Relaxed surfaces of HgGa2O4 (Pnma)

Miller indices refer to the conventional cell with roughly a = 8.9 Å, b = 2.9 Å, c = 12.6 Å. A slab's termination, or an adsorbate's site, needn't be the most stable one. Unless it was free, the lattice is the bulk crystal's, which may come from another functional.

A (210) slab (40 Ga, 20 Hg and 80 O atoms), relaxed in r2SCAN:
140
Lattice="10.6851 0 0 0 12.6022 0 0 0 26.4692" pbc="T T F"
O 9.909 0.514 6.877
O 4.567 5.788 6.877
O 2.399 1.338 7.525
O 7.742 4.963 7.525
O 10.41 8.423 7.643
O 5.068 10.48 7.643
Hg 5.928 6.953 7.8
Hg 0.585 11.95 7.8
O 2.851 8.389 7.934
O 8.193 10.514 7.934
Ga 8.883 1.393 8.064
Ga 3.54 4.908 8.064
Hg 4.094 0.688 8.406
O 7.193 2.136 8.44
Ga 1.247 2.426 8.421
Ga 6.589 3.876 8.421
O 1.85 4.165 8.44
Hg 9.437 5.613 8.406
Ga 8.903 8.944 8.454
Ga 3.56 9.959 8.454
Ga 1.22 8.013 8.582
Ga 6.562 10.891 8.582
O 10.06 2.714 8.706
O 4.718 3.587 8.706
O 7.367 7.866 8.946
O 2.024 11.037 8.946
O 0.372 6.411 9.418
O 5.714 12.493 9.418
O 8.446 0.275 9.536
O 3.104 6.026 9.536
O 1.003 1.555 10.11
O 6.346 4.746 10.11
Ga 6.945 1.278 10.263
Ga 1.602 5.023 10.263
O 1.401 8.593 10.396
O 9.268 8.777 10.362
O 3.925 10.127 10.362
O 6.743 10.31 10.396
Hg 4.471 7.124 10.482
Hg 9.813 11.779 10.482
Ga 10.076 2.498 10.689
Ga 4.733 3.803 10.689
Ga 7.468 8.682 10.888
Ga 2.126 10.221 10.888
O 5.385 2.116 11.042
O 0.043 4.185 11.042
Hg 2.58 0.821 11.072
O 8.212 2.548 11.132
O 2.869 3.754 11.132
Hg 7.923 5.481 11.072
Ga 10.655 7.698 11.194
Ga 5.313 11.206 11.194
O 5.969 7.761 11.631
O 0.626 11.142 11.631
O 6.675 0.092 11.933
O 1.333 6.21 11.933
O 9.39 6.458 12.038
O 4.048 12.445 12.038
O 10.03 1.522 12.428
O 4.687 4.779 12.428
Ga 5.338 1.366 12.8
Ga 10.68 4.935 12.8
O 7.786 8.823 12.832
O 2.444 10.08 12.832
Hg 2.819 7.164 12.946
Hg 8.162 11.74 12.946
O 10.655 8.486 12.957
O 5.312 10.417 12.957
Ga 8.428 2.443 13.065
Ga 3.086 3.859 13.065
Ga 5.972 8.744 13.404
Ga 0.629 10.16 13.404
Hg 0.895 0.863 13.524
O 3.745 2.185 13.512
O 9.087 4.116 13.512
Hg 6.238 5.439 13.524
O 6.613 2.522 13.637
O 1.271 3.779 13.637
Ga 9.062 7.668 13.669
Ga 3.72 11.236 13.669
O 4.37 7.823 14.041
O 9.712 11.08 14.041
O 5.01 0.157 14.431
O 10.352 6.144 14.431
O 7.724 6.393 14.536
O 2.382 12.511 14.536
O 8.431 1.46 14.839
O 3.089 4.841 14.839
Ga 3.744 1.397 15.275
Ga 9.087 4.904 15.275
O 6.188 8.849 15.337
O 0.845 10.055 15.337
Hg 1.134 7.122 15.398
O 9.014 8.417 15.427
O 3.672 10.486 15.427
Hg 6.477 11.782 15.398
Ga 6.932 2.381 15.581
Ga 1.589 3.92 15.581
Ga 4.324 8.799 15.78
Ga 9.666 10.104 15.78
Hg 9.929 0.823 15.987
Hg 4.587 5.478 15.987
O 2.314 2.292 16.074
O 5.132 2.476 16.107
O 10.475 3.825 16.107
O 7.657 4.009 16.074
Ga 7.455 7.579 16.206
Ga 2.113 11.324 16.206
O 2.711 7.856 16.359
O 8.054 11.047 16.359
O 5.953 6.576 16.933
O 0.611 12.327 16.933
O 3.343 0.109 17.052
O 8.685 6.192 17.052
O 7.033 1.565 17.523
O 1.69 4.736 17.523
O 4.339 9.016 17.763
O 9.682 9.888 17.763
Ga 2.495 1.711 17.887
Ga 7.837 4.59 17.887
Ga 5.497 2.643 18.015
Ga 0.154 3.658 18.015
O 7.207 8.437 18.03
Ga 2.468 8.727 18.048
Ga 7.81 10.177 18.048
O 1.865 10.466 18.03
Hg 10.306 6.989 18.063
Hg 4.963 11.914 18.063
Ga 5.517 7.694 18.405
Ga 0.174 11.209 18.405
O 0.864 2.088 18.535
O 6.207 4.213 18.535
Hg 8.472 0.652 18.669
Hg 3.129 5.649 18.669
O 3.989 2.122 18.826
O 9.332 4.179 18.826
O 1.316 7.639 18.944
O 6.658 11.264 18.944
O 4.49 6.815 19.592
O 9.833 12.089 19.592

A (110) slab (32 Ga, 16 Hg and 64 O atoms), relaxed in r2SCAN:
112
Lattice="9.3851 0 0 0 12.6022 0 0 0 26.5531" pbc="T T F"
O 6.445 11.592 6.87
O 3.105 10.95 7.144
Ga 4.819 11.35 7.575
O 0.243 1.21 7.691
O 1.128 8.561 7.814
Hg 2.208 0.88 7.882
Hg 8.074 11.265 7.982
O 4.276 0.573 8.052
Ga 1.88 10.125 8.183
O 7.55 8.52 8.445
Ga 8.709 2.309 8.822
O 8.963 4.052 8.827
Ga 9.244 7.81 8.921
O 4.454 4.874 9.059
O 0.434 11.104 9.052
O 5.254 10.398 9.204
Ga 5.266 1.442 9.317
O 1.121 6.329 9.308
O 6.853 2.273 9.486
Hg 6.33 5.499 9.521
Ga 6.202 8.8 9.589
Hg 2.93 7.163 9.672
O 2.577 10.179 9.977
O 8.063 6.416 10.113
O 3.938 2.249 10.328
Ga 3.441 4.038 10.303
Ga 0.144 4.98 10.306
O 4.74 7.841 10.402
O 8.898 1.456 10.544
Ga 4.108 11.086 10.538
O 5.436 0.05 10.671
O 0.174 8.58 10.655
Ga 0.894 10.25 10.85
Hg 1.312 0.748 10.996
O 1.698 3.936 10.978
Hg 7.262 11.844 11.159
O 6.82 8.839 11.387
Ga 7.532 2.416 11.483
O 3.039 12.457 11.513
O 8.222 4.101 11.623
Ga 8.326 7.64 11.722
O 9.008 11.214 11.909
Ga 4.315 1.363 12.021
O 3.767 4.791 12.009
O 0.319 6.183 12.157
O 4.518 10.384 12.199
Ga 5.182 8.653 12.303
O 5.866 2.407 12.389
Hg 5.547 5.487 12.516
Hg 2.042 7.115 12.648
O 1.675 10.137 12.686
Ga 2.295 3.887 12.886
O 7.245 6.456 12.957
O 2.993 2.188 13.104
O 7.94 1.465 13.249
Ga 8.649 4.922 13.268
O 3.821 7.766 13.304
Ga 3.112 11.223 13.286
O 8.768 8.489 13.449
O 4.515 0.155 13.596
Ga 0.081 10.188 13.667
Hg 0.333 0.814 13.905
O 0.701 3.836 13.867
Hg 6.214 11.789 14.037
Ga 6.579 2.352 14.25
O 5.895 8.708 14.164
O 7.243 4.083 14.354
O 2.056 12.484 14.397
Ga 7.446 7.664 14.532
O 7.994 11.092 14.544
O 2.753 4.913 14.644
Ga 3.435 1.339 14.831
O 3.539 10.403 14.93
O 8.722 6.156 15.04
Ga 4.229 8.717 15.07
O 4.941 2.538 15.166
Hg 4.499 5.542 15.394
Hg 1.064 7.049 15.557
O 0.678 10.237 15.575
Ga 1.482 3.949 15.703
O 2.201 2.279 15.898
O 6.325 6.351 15.882
Ga 7.653 4.785 16.015
O 2.862 7.757 16.009
O 7.021 1.54 16.151
O 7.823 8.55 16.226
Ga 2.232 11.281 16.247
Ga 8.32 10.339 16.25
O 3.698 0.115 16.44
O 9.184 3.878 16.576
Hg 8.831 0.862 16.881
Ga 5.559 2.499 16.964
Hg 5.431 11.8 17.032
O 4.908 8.574 17.067
O 1.255 0.027 17.245
Ga 6.495 7.743 17.236
O 6.507 4.097 17.349
O 1.942 4.803 17.501
O 7.307 11.175 17.494
Ga 2.517 1.508 17.632
Ga 3.052 8.61 17.731
O 2.798 10.353 17.726
O 4.211 2.219 18.108
Ga 0.496 3.824 18.371
O 7.485 6.874 18.501
Hg 3.687 4.964 18.571
O 1.247 2.26 18.739
Hg 0.168 7.182 18.671
O 2.133 7.511 18.862
Ga 6.942 5.049 18.978
O 8.656 4.649 19.409
O 5.316 5.291 19.683
